Relaxed point defects in DyIn3O6 (Pcca)

Each is one defect in a periodic cell, named by the atoms that it adds and removes. Nearby atoms may have rearranged, and its site needn't be the most stable one. Unless it was free, the lattice is the bulk crystal's, which may come from another functional.

O in place of one Dy atom (Dy7In24O49, charge +1, atomic moments summing to 1.7 μB), loosely relaxed in r2SCAN:
80
Lattice="10.263 0 0 0 10.2719 0 0 0 10.2894" pbc="T T T"
In 4.809 2.649 0.041
In 0.321 7.626 0.042
Dy 7.696 0.001 0.35
In 2.564 5.138 0.394
O 6.318 1.609 1.098
O 1.197 3.567 1.118
O 3.931 6.708 1.119
O 9.075 8.667 1.098
O 8.675 4.031 1.164
O 6.716 6.242 1.164
O 3.484 1.208 1.256
O 1.647 9.068 1.258
O 9.185 1.271 1.544
O 6.208 9.003 1.544
O 3.986 3.944 1.596
O 1.142 6.332 1.598
In 7.678 2.601 2.498
In 10.234 4.805 2.528
In 5.156 5.47 2.528
In 7.713 7.673 2.498
Dy 5.005 0.327 2.632
In 2.522 2.635 2.611
In 2.607 7.642 2.614
Dy 0.124 9.945 2.633
O 6.27 3.944 3.521
O 9.12 6.33 3.521
O 1.076 1.386 3.593
O 4.06 8.888 3.592
O 6.694 1.197 3.86
O 9.011 3.576 3.947
O 1.529 4.12 3.927
O 3.598 6.154 3.927
O 6.38 6.698 3.947
O 8.694 9.078 3.858
O 3.963 1.851 4.003
O 1.168 8.428 4.006
In 7.695 5.137 4.733
In 0.312 2.665 5.06
In 5.51 2.685 5.15
In 4.816 7.61 5.06
In 9.882 7.591 5.147
Dy 7.696 0.001 5.393
In 2.563 5.138 5.482
O 2.564 0.001 5.624
O 9.152 1.578 6.194
O 6.238 8.697 6.194
O 3.936 3.637 6.335
O 6.724 4.075 6.333
O 8.667 6.2 6.332
O 1.19 6.639 6.337
O 1.858 0.915 6.439
O 3.266 9.359 6.442
O 6.298 1.322 6.691
O 1.148 3.807 6.721
O 3.978 6.466 6.72
O 9.092 8.952 6.69
Dy 10.204 0.272 7.725
In 7.718 2.63 7.666
In 5.148 4.844 7.711
In 10.241 5.432 7.711
In 7.673 7.644 7.666
Dy 5.187 10 7.727
In 2.633 2.703 7.83
In 2.495 7.572 7.83
O 4.048 1.328 8.74
O 9.138 3.911 8.667
O 6.253 6.363 8.667
O 1.081 8.947 8.742
O 8.651 1.17 8.998
O 6.739 9.102 8.998
O 1.219 1.624 9.092
O 6.353 3.588 9.122
O 3.595 4.113 9.11
O 1.531 6.161 9.11
O 9.038 6.687 9.123
O 3.908 8.649 9.092
In 7.695 5.137 9.913
Dy 2.565 0.001 9.953
In 9.923 2.605 10.262
In 5.468 7.669 10.262

O in place of one Dy atom (Dy7In24O49, charge -1), loosely relaxed in r2SCAN:
80
Lattice="10.263 0 0 0 10.2719 0 0 0 10.2894" pbc="T T T"
In 0.389 7.674 0.093
In 2.599 5.16 0.358
Dy 7.799 10.173 0.366
O 8.98 8.508 0.984
O 6.435 1.616 1.095
O 1.247 3.544 1.137
O 8.695 3.957 1.162
O 6.728 6.188 1.186
O 3.952 6.676 1.164
O 1.81 8.89 1.162
O 3.573 1.216 1.258
O 6.216 8.985 1.522
O 4.043 3.935 1.574
O 1.141 6.233 1.62
O 9.35 1.358 1.774
In 7.759 7.623 2.493
Dy 5.129 0.318 2.569
In 2.625 2.653 2.565
In 7.638 2.653 2.572
In 0.002 4.728 2.571
In 5.129 5.498 2.571
In 2.499 7.634 2.644
O 10.152 0.549 2.709
O 0.903 1.365 3.422
O 9.122 6.229 3.517
O 6.22 3.933 3.563
O 4.043 8.988 3.619
O 6.686 1.212 3.881
O 3.821 1.615 4.043
O 9.018 3.544 4.006
O 1.578 3.963 3.97
O 3.533 6.196 3.951
O 6.309 6.67 3.977
O 8.435 8.866 3.985
O 1.276 8.515 4.155
In 7.667 5.157 4.782
Dy 2.462 10.173 4.782
In 9.873 7.67 5.047
In 5.436 2.604 5.143
In 4.785 7.643 5.147
In 0.285 2.679 5.222
Dy 7.714 10.237 5.408
In 2.543 5.152 5.52
O 6.321 8.64 6.243
O 1.563 1.224 6.331
O 9.023 1.641 6.259
O 3.912 3.577 6.294
O 6.693 4.046 6.342
O 8.672 6.243 6.318
O 1.187 6.688 6.314
O 3.486 9.105 6.409
O 6.23 1.289 6.699
O 3.991 6.343 6.747
O 9.157 9.015 6.724
O 1.136 3.948 6.777
Dy 0.002 0.356 7.719
In 2.595 2.605 7.743
In 7.675 2.606 7.687
In 5.135 4.808 7.713
In 0.002 5.528 7.713
In 7.725 7.67 7.674
Dy 5.135 9.912 7.715
In 2.543 7.668 7.755
O 9.135 3.948 8.649
O 4.042 1.289 8.729
O 6.276 6.345 8.679
O 1.112 9.013 8.705
O 6.783 9.107 9.023
O 8.711 1.232 9.121
O 6.356 3.579 9.132
O 3.574 4.049 9.086
O 1.592 6.243 9.111
O 9.08 6.688 9.113
O 1.249 1.641 9.179
O 3.947 8.636 9.185
In 7.726 5.152 9.904
Dy 2.56 10.234 10.015
In 9.987 2.681 10.208
In 4.83 2.605 10.284
In 5.481 7.64 10.281

O in place of one Dy atom (Dy7In24O49, charge -3), loosely relaxed in r2SCAN:
80
Lattice="10.263 0 0 0 10.2719 0 0 0 10.2894" pbc="T T T"
In 4.798 2.625 0.023
In 9.935 2.607 0.016
In 0.37 7.677 0.047
Dy 7.725 0.004 0.322
In 2.572 5.13 0.346
O 6.352 1.631 1.088
O 1.22 3.611 1.132
O 3.977 6.659 1.097
O 9.094 8.66 1.116
O 3.527 1.232 1.248
O 8.704 4.044 1.201
O 6.739 6.24 1.196
O 1.671 9.102 1.287
O 9.152 1.25 1.536
O 6.274 9.019 1.534
O 4.017 3.967 1.577
O 1.174 6.33 1.568
In 7.751 2.594 2.547
In 2.716 7.655 2.54
In 7.699 7.683 2.545
In 0.031 4.81 2.599
In 5.164 5.476 2.585
Dy 5.031 0.38 2.661
In 2.579 2.648 2.657
Dy 0.151 9.956 2.718
O 0.955 1.552 3.373
O 4.148 8.869 3.447
O 6.328 3.954 3.519
O 9.08 6.309 3.544
O 1.006 8.033 3.72
O 6.779 1.194 3.861
O 4.035 1.87 3.934
O 3.6 6.188 3.945
O 8.632 9.066 3.891
O 9.08 3.582 4.014
O 1.592 4.151 3.966
O 6.337 6.713 4.01
O 1.113 9.267 4.655
In 7.706 5.135 4.762
In 0.448 2.579 5.131
In 5.477 2.659 5.13
In 4.711 7.738 5.141
In 9.833 7.653 5.218
Dy 7.698 0.015 5.456
In 2.563 5.184 5.529
O 9.043 1.643 6.2
O 6.364 8.651 6.21
O 3.945 3.618 6.316
O 6.724 4.058 6.34
O 1.168 6.729 6.333
O 1.597 1.312 6.434
O 8.65 6.212 6.379
O 3.58 9.01 6.468
O 6.239 1.309 6.689
O 1.144 4 6.762
O 3.993 6.326 6.763
O 9.1 8.993 6.769
Dy 0.083 0.368 7.627
In 2.592 2.615 7.712
In 7.718 2.619 7.661
In 5.131 4.8 7.718
In 0.016 5.499 7.743
In 2.551 7.717 7.725
In 7.671 7.662 7.691
Dy 5.079 9.932 7.663
O 4.045 1.305 8.742
O 9.139 3.95 8.702
O 6.269 6.331 8.706
O 1.096 9.01 8.767
O 8.68 1.205 8.984
O 6.73 9.084 9.002
O 6.355 3.579 9.129
O 3.56 4.039 9.089
O 1.603 6.267 9.091
O 1.215 1.636 9.225
O 9.062 6.712 9.157
O 3.928 8.68 9.263
In 7.714 5.135 9.933
Dy 2.572 0.033 9.989
In 5.505 7.685 10.288

O in place of one Dy atom (Dy7In24O49, charge -5), loosely relaxed in r2SCAN:
80
Lattice="10.263 0 0 0 10.2719 0 0 0 10.2894" pbc="T T T"
In 4.76 2.608 0.041
In 9.845 2.588 0.044
In 5.51 7.701 0.081
In 0.356 7.836 0.091
In 2.527 5.157 0.423
Dy 8.086 10.138 0.454
O 6.304 1.636 1.094
O 8.83 8.131 1.083
O 1.179 3.563 1.184
O 8.662 4.149 1.227
O 6.629 6.161 1.244
O 3.944 6.647 1.202
O 1.926 8.833 1.191
O 3.472 1.2 1.274
O 9.081 1.449 1.635
O 6.266 8.991 1.63
O 3.95 3.904 1.653
O 1.127 6.273 1.667
Dy 5.117 0.354 2.539
In 7.663 2.624 2.532
In 2.484 2.563 2.637
In 10.244 4.77 2.603
In 5.098 5.445 2.6
In 7.685 7.591 2.645
In 2.527 7.61 2.694
O 6.245 3.921 3.584
O 9.135 6.245 3.633
O 4.049 8.992 3.613
O 1.146 1.346 3.693
O 6.697 1.194 3.896
O 9.023 3.549 4.049
O 1.568 4.087 3.975
O 3.583 6.204 4.005
O 8.484 8.905 4.046
O 3.919 1.614 4.079
O 6.311 6.632 4.064
O 1.341 8.463 4.24
In 7.716 5.116 4.829
Dy 2.453 10.234 4.823
In 9.906 7.687 5.124
In 0.346 2.582 5.181
In 5.445 2.594 5.153
In 4.821 7.71 5.168
Dy 7.738 0.019 5.451
In 2.54 5.145 5.532
O 9.035 1.666 6.287
O 3.92 3.595 6.329
O 1.223 6.656 6.342
O 6.378 8.672 6.29
O 6.675 4.069 6.369
O 8.675 6.244 6.37
O 3.666 9.105 6.4
O 1.608 1.188 6.471
O 6.205 1.316 6.713
O 9.169 9.022 6.749
O 1.123 3.949 6.76
O 4.052 6.328 6.752
In 7.662 2.676 7.705
In 7.74 7.711 7.721
In 2.56 2.625 7.765
In 5.135 4.815 7.782
In 0.036 5.525 7.76
In 2.691 7.633 7.751
Dy 5.162 9.949 7.821
Dy 10.208 0.336 7.894
O 1.422 9.06 8.34
O 9.113 4.012 8.712
O 6.283 6.381 8.716
O 3.984 1.304 8.772
O 8.467 1.337 9.041
O 3.547 4.091 9.127
O 9.119 6.744 9.083
O 6.811 9.105 9.087
O 1.201 1.854 9.179
O 6.311 3.643 9.181
O 1.605 6.292 9.154
O 3.994 8.663 9.265
Dy 2.325 0.001 10.022
In 7.742 5.24 9.955
O 10.16 9.938 10.019

O in place of one Dy atom (Dy7In24O49, charge +2, atomic moments summing to 2.6 μB), loosely relaxed in r2SCAN:
80
Lattice="10.263 0 0 0 10.2719 0 0 0 10.2894" pbc="T T T"
In 4.817 2.66 0.015
In 0.312 7.615 0.016
Dy 7.695 0 0.366
In 2.564 5.137 0.376
O 6.336 1.622 1.097
O 1.219 3.551 1.136
O 3.909 6.723 1.136
O 9.055 8.652 1.097
O 3.484 1.237 1.239
O 8.681 4.019 1.16
O 6.711 6.256 1.16
O 1.645 9.036 1.237
O 9.241 1.27 1.603
O 4.016 3.966 1.57
O 1.112 6.308 1.571
O 6.152 9.005 1.602
In 7.686 2.621 2.51
In 10.229 4.794 2.524
In 5.162 5.48 2.523
In 7.705 7.654 2.511
Dy 5.03 0.442 2.611
In 2.592 2.692 2.612
In 2.535 7.584 2.612
Dy 0.098 9.832 2.607
O 6.272 3.956 3.52
O 9.119 6.319 3.52
O 1.03 1.395 3.556
O 4.095 8.88 3.557
O 6.711 1.218 3.861
O 1.529 4.102 3.935
O 3.597 6.172 3.935
O 8.682 9.056 3.863
O 3.918 1.814 4.016
O 9.017 3.573 3.953
O 6.372 6.702 3.953
O 1.213 8.466 4.017
In 7.695 5.139 4.744
In 0.284 2.718 5.105
In 5.477 2.675 5.137
In 4.841 7.557 5.106
In 9.915 7.6 5.137
Dy 7.694 0.002 5.392
In 2.564 5.137 5.49
O 2.566 0.004 5.605
O 9.163 1.574 6.202
O 6.227 8.701 6.2
O 3.929 3.641 6.335
O 6.715 4.066 6.326
O 8.676 6.208 6.326
O 1.199 6.634 6.336
O 1.849 0.896 6.387
O 3.276 9.38 6.39
O 6.306 1.321 6.694
O 1.15 3.814 6.733
O 3.977 6.459 6.732
O 9.085 8.955 6.693
Dy 10.189 0.266 7.738
In 7.712 2.631 7.669
In 5.159 4.837 7.709
In 10.232 5.438 7.708
In 7.679 7.643 7.669
Dy 5.204 10.007 7.736
In 2.637 2.708 7.835
In 2.493 7.564 7.836
O 4.046 1.325 8.733
O 9.143 3.904 8.666
O 6.249 6.37 8.665
O 1.084 8.949 8.733
O 8.655 1.171 9.039
O 6.738 9.104 9.036
O 1.222 1.62 9.077
O 6.361 3.591 9.122
O 3.602 4.12 9.102
O 1.525 6.153 9.102
O 9.031 6.683 9.123
O 3.908 8.654 9.077
In 7.695 5.137 9.914
Dy 2.564 0.001 9.958
In 9.944 2.61 10.264
In 5.448 7.663 10.264

O in place of one Dy atom (Dy7In24O49, charge -2, atomic moments summing to 0.9 μB), loosely relaxed in r2SCAN:
80
Lattice="10.263 0 0 0 10.2719 0 0 0 10.2894" pbc="T T T"
In 4.786 2.618 0.023
In 0.351 7.661 0.04
Dy 7.69 0.012 0.283
In 2.57 5.121 0.363
O 6.345 1.629 1.077
O 3.969 6.66 1.091
O 9.072 8.669 1.095
O 1.215 3.593 1.153
O 8.701 4.042 1.191
O 6.737 6.232 1.19
O 3.513 1.222 1.26
O 1.628 9.09 1.327
O 9.154 1.262 1.514
O 6.279 9.009 1.526
O 4.014 3.962 1.583
O 1.168 6.351 1.616
In 7.721 2.6 2.526
In 2.718 7.657 2.533
In 7.69 7.679 2.532
In 0.027 4.788 2.591
In 5.158 5.477 2.58
Dy 0.052 9.992 2.617
Dy 5.036 0.367 2.652
In 2.595 2.639 2.67
O 0.976 1.467 3.438
O 4.163 8.848 3.441
O 6.32 3.95 3.514
O 9.125 6.328 3.54
O 6.792 1.17 3.842
O 4.042 1.857 3.932
O 3.573 6.182 3.94
O 8.714 9.058 3.89
O 9.076 3.57 3.995
O 1.579 4.112 3.973
O 6.35 6.708 3.998
O 1.203 8.329 4.013
O 1.422 9.603 4.634
In 7.696 5.118 4.751
In 5.476 2.652 5.134
In 4.708 7.721 5.142
In 0.422 2.599 5.17
In 9.798 7.601 5.202
Dy 7.701 0.014 5.448
In 2.568 5.163 5.535
O 9.036 1.633 6.203
O 6.358 8.653 6.195
O 3.939 3.599 6.323
O 6.718 4.044 6.333
O 1.156 6.735 6.314
O 1.582 1.334 6.442
O 8.632 6.192 6.369
O 3.543 8.98 6.452
O 6.232 1.291 6.677
O 9.135 8.972 6.72
O 1.142 4.012 6.771
O 3.983 6.31 6.764
Dy 0.079 0.357 7.634
Dy 5.058 9.925 7.648
In 2.587 2.619 7.732
In 7.704 2.609 7.658
In 5.127 4.792 7.718
In 0.002 5.498 7.742
In 7.665 7.664 7.677
In 2.551 7.681 7.751
O 4.03 1.288 8.747
O 9.127 3.948 8.69
O 6.265 6.329 8.693
O 1.096 8.997 8.776
O 8.679 1.201 8.974
O 6.718 9.085 8.979
O 6.344 3.571 9.126
O 3.552 4.037 9.097
O 1.582 6.246 9.11
O 9.051 6.712 9.146
O 1.214 1.619 9.234
O 3.919 8.671 9.257
In 7.701 5.13 9.92
Dy 2.57 0.017 10.004
In 9.93 2.619 10.272
In 5.502 7.678 10.274

O in place of one Dy atom (Dy7In24O49, charge -4, atomic moments summing to 0.9 μB), loosely relaxed in r2SCAN:
80
Lattice="10.263 0 0 0 10.2719 0 0 0 10.2894" pbc="T T T"
In 4.77 2.602 0.047
In 9.859 2.639 0.034
In 5.487 7.687 0.08
In 0.32 7.668 0.253
In 2.55 5.15 0.437
Dy 8.017 10.138 0.426
O 6.339 1.601 1.072
O 1.189 3.581 1.184
O 8.66 4.121 1.228
O 3.947 6.643 1.217
O 8.855 8.262 1.152
O 1.891 8.823 1.201
O 3.494 1.204 1.28
O 6.65 6.185 1.253
O 9.134 1.394 1.555
O 6.255 9.001 1.601
O 3.97 3.899 1.655
O 1.146 6.248 1.714
In 7.713 2.574 2.528
Dy 5.123 0.35 2.551
In 2.494 2.566 2.64
In 10.241 4.756 2.624
In 5.113 5.439 2.618
In 2.547 7.63 2.713
In 7.669 7.612 2.653
O 6.273 3.909 3.568
O 9.132 6.251 3.632
O 4.064 8.995 3.63
O 1.143 1.348 3.67
O 6.709 1.197 3.889
O 9.033 3.545 4.029
O 1.577 4.088 3.99
O 3.583 6.206 4.016
O 3.927 1.617 4.082
O 6.309 6.629 4.069
O 8.46 8.899 4.065
O 1.346 8.456 4.256
In 7.716 5.116 4.824
Dy 2.444 10.236 4.81
In 5.449 2.612 5.148
In 9.903 7.703 5.132
In 0.355 2.603 5.157
In 4.813 7.692 5.184
Dy 7.715 0.006 5.453
In 2.536 5.162 5.551
O 9.004 1.699 6.244
O 3.917 3.601 6.337
O 6.355 8.665 6.307
O 1.621 1.259 6.43
O 6.679 4.068 6.369
O 8.675 6.253 6.383
O 1.211 6.684 6.39
O 3.626 9.094 6.417
O 6.191 1.314 6.72
O 1.115 3.97 6.782
O 4.033 6.331 6.77
O 9.166 9.04 6.766
In 7.646 2.66 7.708
In 7.745 7.715 7.74
Dy 10.203 0.456 7.778
In 2.561 2.638 7.783
In 5.131 4.816 7.77
In 0.009 5.53 7.772
In 2.662 7.63 7.772
Dy 5.131 9.947 7.812
O 1.528 9.297 8.179
O 9.098 3.998 8.71
O 6.268 6.375 8.724
O 3.978 1.307 8.784
O 8.511 1.308 9.036
O 3.54 4.102 9.133
O 9.089 6.712 9.149
O 6.775 9.101 9.082
O 1.19 1.821 9.203
O 6.305 3.629 9.18
O 1.581 6.347 9.191
O 3.949 8.65 9.269
O 0.016 9.63 9.718
In 7.703 5.207 9.962
Dy 2.352 0.002 10.05

O in place of one In atom (Dy8In23O49, charge +1, atomic moments summing to 1.7 μB), loosely relaxed in r2SCAN:
80
Lattice="10.263 0 0 0 10.2719 0 0 0 10.2894" pbc="T T T"
In 0.412 7.64 0.016
Dy 7.751 10.162 0.233
In 2.583 5.081 0.414
O 6.319 1.816 0.843
O 9.065 8.628 1.036
O 1.152 3.558 1.174
O 8.67 4.064 1.227
O 6.714 6.27 1.208
O 3.937 6.695 1.169
O 1.597 9.036 1.253
O 3.352 1.059 1.446
O 9.043 1.278 1.541
O 6.238 9.068 1.498
O 1.152 6.319 1.611
O 3.88 4.012 1.771
Dy 5.046 0.354 2.55
In 7.686 7.673 2.527
Dy 0.019 9.929 2.549
In 2.529 2.604 2.629
In 7.783 2.677 2.626
In 0.027 4.817 2.606
In 5.123 5.491 2.606
In 2.572 7.66 2.611
O 9.12 6.347 3.543
O 1.057 1.288 3.615
O 6.282 3.954 3.591
O 4.035 9.008 3.592
O 6.739 1.219 3.749
O 8.659 9.075 3.813
O 1.565 4.054 3.979
O 3.539 6.257 3.971
O 6.332 6.715 3.986
O 3.918 1.614 4.115
O 9.062 3.62 4.052
O 1.209 8.657 4.054
In 7.677 5.167 4.803
Dy 2.552 0.011 4.86
In 5.442 2.634 5.144
In 9.931 7.645 5.118
In 4.766 7.66 5.149
In 0.363 2.632 5.17
Dy 7.688 10.252 5.373
In 2.541 5.163 5.521
O 9.054 1.59 6.163
O 6.35 8.634 6.195
O 3.895 3.605 6.282
O 8.686 6.208 6.339
O 1.197 6.711 6.32
O 1.585 1.214 6.425
O 6.681 4.042 6.444
O 3.519 9.067 6.417
O 6.257 1.277 6.648
O 9.139 8.984 6.652
O 1.096 3.942 6.772
O 3.991 6.37 6.751
In 7.762 2.568 7.567
In 7.7 7.617 7.629
Dy 0.014 0.322 7.697
In 5.053 4.807 7.697
In 10.261 5.478 7.727
Dy 5.13 9.906 7.691
In 2.537 2.639 7.777
In 2.563 7.665 7.779
O 3.89 1.213 8.535
O 9.011 3.952 8.696
O 6.3 6.18 8.719
O 1.121 8.99 8.739
O 8.613 1.183 8.963
O 3.499 4.157 9.007
O 6.745 8.971 8.978
O 1.604 6.187 9.107
O 9.095 6.727 9.122
O 1.145 1.638 9.223
O 3.935 8.656 9.221
O 6.342 3.329 9.401
Dy 2.593 0.08 9.997
In 7.79 5.238 9.991
O 5.528 2.576 10.254
In 9.869 2.625 10.286
In 5.456 7.627 10.275

O in place of one In atom (Dy8In23O49, charge -1), loosely relaxed in r2SCAN:
80
Lattice="10.263 0 0 0 10.2719 0 0 0 10.2894" pbc="T T T"
In 0.387 7.636 0.012
O 5.619 2.727 0.071
Dy 7.726 10.209 0.235
In 2.625 5.052 0.389
O 6.412 1.819 0.91
O 9.042 8.635 1.042
O 1.145 3.553 1.169
O 8.685 4.073 1.22
O 6.707 6.253 1.204
O 3.938 6.725 1.163
O 1.577 9.024 1.243
O 3.317 1.021 1.463
O 9.08 1.273 1.541
O 6.234 9.06 1.509
O 1.152 6.313 1.614
O 3.834 4.04 1.83
Dy 5.045 0.396 2.515
In 7.674 7.666 2.521
Dy 0.025 9.929 2.539
In 2.544 2.622 2.616
In 7.743 2.678 2.578
In 0.029 4.807 2.597
In 5.087 5.469 2.598
In 2.575 7.663 2.595
O 9.112 6.342 3.543
O 1.06 1.291 3.61
O 6.282 3.953 3.6
O 4.043 9.019 3.575
O 6.744 1.216 3.776
O 8.66 9.072 3.817
O 9.051 3.607 4.031
O 1.547 4.054 3.997
O 3.516 6.28 3.987
O 6.322 6.705 3.976
O 3.931 1.612 4.113
O 1.207 8.66 4.056
Dy 2.56 0.022 4.847
In 7.674 5.155 4.802
In 5.457 2.631 5.146
In 9.93 7.641 5.12
In 4.756 7.654 5.143
In 0.354 2.639 5.174
Dy 7.683 10.256 5.39
In 2.554 5.147 5.532
O 9.041 1.599 6.176
O 6.352 8.622 6.179
O 3.913 3.592 6.266
O 8.69 6.209 6.336
O 1.196 6.706 6.319
O 1.577 1.224 6.406
O 6.687 4.046 6.441
O 3.496 9.033 6.392
O 6.256 1.267 6.651
O 9.14 8.982 6.656
O 1.113 3.941 6.776
O 4.003 6.349 6.754
In 7.73 2.565 7.619
In 7.69 7.619 7.638
Dy 0.03 0.332 7.694
In 0.015 5.479 7.742
Dy 5.094 9.906 7.688
In 2.584 2.638 7.809
In 5.046 4.769 7.758
In 2.563 7.64 7.792
O 3.823 1.109 8.462
O 9.068 3.942 8.684
O 6.286 6.228 8.701
O 1.116 8.995 8.728
O 8.639 1.169 8.966
O 3.48 4.168 8.982
O 6.746 9.001 8.98
O 1.564 6.222 9.13
O 9.06 6.715 9.124
O 1.137 1.634 9.221
O 3.936 8.625 9.216
O 6.466 3.387 9.348
Dy 2.603 0.086 9.971
In 7.743 5.184 9.969
In 9.882 2.629 10.287
In 5.463 7.627 10.274

O in place of one In atom (Dy8In23O49, charge -3), loosely relaxed in r2SCAN:
80
Lattice="10.263 0 0 0 10.2719 0 0 0 10.2894" pbc="T T T"
In 9.888 2.64 0.009
In 5.524 7.65 0.003
In 0.363 7.656 0.012
O 5.519 0.882 0.129
Dy 7.632 0.02 0.283
In 2.623 5.065 0.389
O 6.355 1.654 1.113
O 9.049 8.662 1.063
O 1.145 3.572 1.19
O 8.667 4.065 1.219
O 6.739 6.218 1.197
O 3.957 6.723 1.156
O 1.586 8.975 1.211
O 9.114 1.304 1.577
O 1.161 6.312 1.625
O 6.26 8.955 1.622
O 3.044 0.917 1.66
O 3.838 4.029 1.818
Dy 5.023 0.406 2.428
In 7.714 7.667 2.523
Dy 0.075 9.954 2.518
In 7.752 2.661 2.589
In 0.017 4.816 2.586
In 5.118 5.47 2.566
In 2.604 7.671 2.593
In 2.521 2.656 2.669
O 6.301 3.958 3.532
O 9.143 6.364 3.551
O 4.049 9.009 3.602
O 1.011 1.315 3.689
O 6.74 1.225 3.808
O 8.715 9.102 3.838
O 9.058 3.625 4.022
O 1.541 4.093 4.012
O 3.55 6.273 3.982
O 6.343 6.711 3.985
O 3.944 1.644 4.109
O 1.243 8.677 4.052
In 7.688 5.177 4.781
Dy 2.589 0.052 4.858
In 5.481 2.651 5.129
In 9.956 7.681 5.13
In 0.323 2.664 5.204
In 4.785 7.671 5.162
Dy 7.697 0.025 5.405
In 2.591 5.169 5.549
O 9.012 1.653 6.233
O 6.372 8.665 6.192
O 3.925 3.603 6.264
O 6.707 4.074 6.299
O 8.722 6.242 6.332
O 1.229 6.748 6.328
O 1.536 1.238 6.409
O 3.546 9.061 6.411
O 6.255 1.288 6.652
O 9.169 9.012 6.67
O 1.121 3.98 6.752
O 4.03 6.347 6.769
Dy 0.015 0.37 7.741
In 7.672 2.644 7.685
In 7.71 7.64 7.651
In 2.558 2.669 7.788
In 5.1 4.726 7.814
In 0.042 5.514 7.755
In 2.615 7.678 7.814
Dy 5.157 9.969 7.76
O 3.711 1.081 8.347
O 9.198 3.949 8.692
O 6.257 6.353 8.669
O 1.149 9.034 8.738
O 8.645 1.209 9.012
O 3.391 4.205 8.956
O 6.82 9.008 8.988
O 6.433 3.615 9.056
O 1.575 6.278 9.138
O 9.057 6.699 9.137
O 1.157 1.647 9.258
O 3.972 8.653 9.254
In 7.663 5.105 9.893
Dy 2.652 0.119 9.999

O in place of one In atom (Dy8In23O49, charge -5), loosely relaxed in r2SCAN:
80
Lattice="10.263 0 0 0 10.2719 0 0 0 10.2894" pbc="T T T"
In 4.762 2.756 0.015
In 0.47 7.594 0.03
In 5.477 7.677 0.003
In 10.067 2.573 0.137
Dy 7.717 0.068 0.31
O 6.345 1.682 1.03
O 9.101 8.711 1.004
O 1.097 1.143 1.09
O 3.704 1.18 1.22
O 1.135 3.781 1.194
O 8.655 4.048 1.186
O 6.8 6.255 1.168
O 1.801 8.936 1.19
O 4.103 6.844 1.301
O 6.299 9.042 1.543
O 8.901 1.249 1.752
O 4.172 3.754 1.786
O 0.857 6.599 1.854
In 2.412 2.586 2.374
Dy 0.158 9.998 2.404
In 7.647 2.701 2.526
In 5.094 5.469 2.517
In 7.749 7.699 2.483
Dy 5.149 0.392 2.559
In 0.023 4.858 2.559
In 2.595 7.582 2.569
O 6.297 4.015 3.596
O 9.061 6.361 3.595
O 4.062 9.029 3.614
O 1.065 1.296 3.737
O 8.655 9.114 3.837
O 6.708 1.275 3.9
O 1.595 4.069 3.938
O 9.05 3.639 4.011
O 3.571 6.251 3.974
O 6.335 6.753 3.963
O 1.245 8.716 4.037
O 3.914 1.62 4.052
Dy 2.58 0.046 4.828
In 7.691 5.201 4.79
In 0.375 2.7 5.135
In 5.455 2.659 5.106
In 4.796 7.689 5.13
In 9.937 7.715 5.066
Dy 7.722 0.05 5.408
In 2.557 5.189 5.474
O 9.055 1.687 6.202
O 3.941 3.651 6.202
O 1.223 6.773 6.213
O 6.362 8.705 6.2
O 6.723 4.09 6.349
O 1.676 1.264 6.404
O 8.696 6.288 6.351
O 3.531 9.106 6.432
O 6.267 1.33 6.703
O 1.142 4.025 6.699
O 4.026 6.389 6.728
O 9.169 9.05 6.656
Dy 0.049 0.441 7.678
In 2.632 2.738 7.732
In 7.738 2.674 7.694
In 5.148 4.84 7.724
In 0.044 5.548 7.734
In 7.735 7.715 7.675
Dy 5.112 9.965 7.737
In 2.575 7.697 7.795
O 4.037 1.313 8.715
O 9.172 3.985 8.669
O 6.295 6.388 8.664
O 1.103 9.099 8.706
O 8.702 1.236 9.018
O 1.202 1.837 8.951
O 3.682 4.06 8.986
O 1.541 6.334 8.986
O 6.756 9.12 8.984
O 6.416 3.618 9.132
O 9.052 6.764 9.136
O 3.952 8.681 9.202
In 7.762 5.161 9.896
Dy 2.458 0.176 10.016

O in place of one In atom (Dy8In23O49, charge +2, atomic moments summing to 2.6 μB), loosely relaxed in r2SCAN:
80
Lattice="10.263 0 0 0 10.2719 0 0 0 10.2894" pbc="T T T"
In 0.421 7.64 0.013
Dy 7.758 10.155 0.231
In 2.561 5.086 0.484
O 6.291 1.817 0.822
O 9.101 8.638 1.034
O 1.142 3.57 1.191
O 8.665 4.06 1.225
O 6.717 6.272 1.206
O 3.938 6.673 1.181
O 1.666 9.089 1.276
O 3.303 1.084 1.436
O 9.037 1.28 1.54
O 6.245 9.068 1.501
O 1.138 6.357 1.616
O 3.886 3.977 1.765
In 7.693 7.674 2.527
Dy 5.065 0.344 2.558
In 7.781 2.672 2.625
In 0 4.829 2.609
In 5.132 5.475 2.609
In 2.587 7.662 2.636
Dy 0.022 9.946 2.557
In 2.506 2.65 2.686
O 9.119 6.354 3.546
O 1.06 1.304 3.621
O 6.279 3.946 3.59
O 4.049 9.018 3.593
O 6.731 1.204 3.735
O 8.667 9.078 3.807
O 1.537 4.085 3.994
O 3.549 6.253 3.976
O 6.335 6.713 3.982
O 3.912 1.617 4.095
O 9.051 3.62 4.051
O 1.216 8.656 4.053
In 7.677 5.17 4.801
Dy 2.55 0.005 4.863
In 5.442 2.628 5.138
In 9.936 7.644 5.12
In 0.342 2.637 5.176
In 4.78 7.662 5.152
Dy 7.686 10.241 5.37
In 2.541 5.168 5.527
O 9.047 1.579 6.162
O 6.349 8.636 6.205
O 3.9 3.599 6.297
O 8.689 6.205 6.342
O 1.199 6.708 6.332
O 1.568 1.193 6.42
O 6.691 4.034 6.429
O 3.525 9.071 6.422
O 6.253 1.276 6.634
O 9.139 8.977 6.649
O 3.996 6.366 6.747
O 1.11 3.928 6.779
In 7.761 2.562 7.561
In 5.092 4.826 7.65
In 7.706 7.616 7.629
Dy 10.251 0.313 7.691
In 2.535 2.595 7.745
In 10.257 5.461 7.716
Dy 5.137 9.921 7.704
In 2.576 7.657 7.767
O 3.904 1.241 8.568
O 9.002 3.948 8.694
O 6.309 6.171 8.719
O 1.12 8.969 8.746
O 8.604 1.182 8.964
O 3.456 4.208 8.996
O 6.748 8.96 8.985
O 1.65 6.14 9.104
O 9.125 6.721 9.12
O 1.138 1.638 9.209
O 3.936 8.643 9.219
O 6.304 3.338 9.389
Dy 2.582 0.063 9.925
In 7.801 5.243 9.991
O 5.508 2.587 10.247
In 9.865 2.624 10.282
In 5.459 7.621 10.274
